Relaxed surfaces of MgSc2Na2Te5 (P3m1)

Miller indices refer to the conventional cell with roughly a = 4.2 Å, c = 18.4 Å. A slab's termination, or an adsorbate's site, needn't be the most stable one. Unless it was free, the lattice is the bulk crystal's, which may come from another functional.

A (01-12) slab (4 Mg, 8 Na, 8 Sc and 20 Te atoms), relaxed in r2SCAN with the first 15 atoms held:
40
Lattice="4.2486 0 0 0 19.8335 0 0 0 28.6589" pbc="T T F"
Sc 0 14.135 12.114
Sc 0 6.28 12.611
Te 2.124 16.101 12.649
Na 0 18.55 12.991
Te 2.124 1.052 13.379
Mg 0 2.722 14.033
Te 0 8.705 14.284
Te 2.124 5.17 14.375
Na 2.124 11.181 14.615
Te 0 13.501 15.009
Sc 2.124 15.501 15.531
Sc 2.124 7.645 16.028
Te 0 17.466 16.066
Na 2.124 0.082 16.408
Te 0 2.417 16.796
Te 0 5.943 7.599
Na 2.124 8.428 7.654
Te 0 10.871 8.004
Sc 2.124 12.593 8.942
Te 0 14.631 9.212
Sc 2.124 5.237 9.348
Na 2.124 17.143 9.5
Te 0 19.439 9.642
Mg 2.124 0.956 10.639
Te 0 3.848 10.984
Te 2.124 7.529 11.001
Na 0 9.854 10.996
Te 2.124 12.095 11.721
Mg 2.124 3.929 17.723
Te 0 6.383 17.701
Te 2.124 10.078 17.821
Na 0 12.653 18.009
Te 2.124 14.916 18.507
Sc 0 16.974 18.808
Sc 0 8.682 19.334
Te 2.124 18.721 19.635
Na 0 1.289 19.866
Te 2.124 3.746 20.532
Mg 0 5.564 20.566
Te 2.124 7.805 21.115

A (11-20) slab (5 Mg, 10 Na, 10 Sc and 25 Te atoms), relaxed in r2SCAN with the first 10 atoms held:
50
Lattice="7.3588 0 0 0 18.4178 0 0 0 23.3972" pbc="T T F"
Te 2.453 2.137 11.699
Sc 0 3.822 11.699
Te 4.906 5.454 11.699
Na 0 7.631 11.699
Te 2.453 9.639 11.699
Sc 4.906 11.302 11.699
Te 0 12.928 11.699
Na 2.453 15.076 11.699
Te 4.906 17.1 11.699
Mg 0 18.409 11.699
Te 5.04 17.283 7.076
Te 2.025 2.238 7.291
Te 2.648 9.771 7.321
Te 7.197 12.756 7.292
Te 4.984 5.331 7.355
Na 2.542 15.132 7.361
Na 0.156 7.746 7.454
Mg 7.297 0.235 7.838
Sc 4.911 11.303 7.898
Sc 7.233 3.851 7.957
Na 6.146 15.097 9.234
Mg 3.804 18.176 9.346
Na 3.759 7.662 9.402
Sc 1.232 11.326 9.446
Sc 3.593 3.839 9.468
Te 1.294 17.007 9.544
Te 3.628 13.043 9.645
Te 5.982 2.086 9.739
Te 1.259 5.587 9.652
Te 6.216 9.575 9.652
Te 5.982 2.086 13.658
Te 1.259 5.587 13.745
Te 6.216 9.575 13.745
Te 3.628 13.043 13.752
Sc 3.593 3.839 13.929
Te 1.294 17.007 13.853
Na 3.759 7.662 13.995
Sc 1.232 11.326 13.951
Mg 3.804 18.176 14.051
Na 6.146 15.097 14.163
Sc 7.233 3.851 15.44
Sc 4.911 11.303 15.499
Mg 7.297 0.235 15.559
Na 0.156 7.746 15.943
Te 4.984 5.331 16.043
Na 2.542 15.132 16.036
Te 2.025 2.238 16.106
Te 2.648 9.771 16.077
Te 7.197 12.756 16.105
Te 5.04 17.283 16.321

A (01-13) slab (4 Mg, 8 Na, 8 Sc and 20 Te atoms), relaxed in r2SCAN with the first 11 atoms held:
40
Lattice="4.2486 0 0 -2.1243 21.4722 0 0 0 28.2442" pbc="T T F"
Sc 2.124 5.17 12.564
Te 2.124 7.831 13.829
Na 0 10.328 13.762
Te 2.124 12.681 13.782
Sc 0 14.738 13.979
Na 0 19.236 14.143
Te 0 0.131 14.154
Te 2.124 16.764 14.195
Mg 2.124 1.884 14.533
Te 0 4.355 14.482
Sc 0 7.061 15.72
Na 0 6.508 7.318
Te 2.124 17.47 7.327
Te 2.124 8.896 7.367
Te 2.124 3.986 7.565
Na 0 15.156 7.734
Te 2.124 12.798 7.848
Sc 0 10.76 7.964
Mg 0 18.78 8.242
Sc 0 3.609 9.399
Na 2.124 8.459 10.543
Te 0 6.072 10.732
Te 0 19.889 10.713
Te 0 10.809 10.767
Sc 2.124 12.894 10.832
Na 2.124 17.346 10.856
Te 0 14.915 10.999
Te 2.124 2.45 11.242
Mg 0 0.144 11.431
Te 0 9.68 16.924
Na 2.124 12.147 16.95
Te 0 14.603 16.956
Sc 2.124 16.688 16.987
Mg 0 3.811 17.348
Te 2.124 2.003 17.409
Na 2.124 21.004 17.414
Te 0 18.553 17.49
Te 2.124 6.027 17.583
Sc 2.124 8.606 18.9
Te 0 8.59 20.656

A (0001) slab (2 Mg, 4 Na, 4 Sc and 10 Te atoms), relaxed in r2SCAN with the first 10 atoms held:
20
Lattice="4.2486 0 0 0 7.3588 0 0 0 33.3178" pbc="T T F"
Te 0 2.453 12.929
Te 2.124 6.132 12.929
Sc 0 0 14.614
Sc 2.124 3.679 14.614
Te 2.124 1.226 16.246
Te 0 4.906 16.246
Na 0 0 18.423
Na 2.124 3.679 18.423
Te 0 2.453 20.431
Te 2.124 6.132 20.431
Na 2.124 6.138 7.898
Te 2.124 1.31 9.393
Te 0 4.887 9.506
Mg 0 0.081 10.654
Mg 2.124 3.66 10.802
Sc 0 4.922 22.049
Sc 2.124 1.209 22.103
Te 2.124 3.735 23.725
Te 0 7.305 23.723
Na 0 2.425 25.284
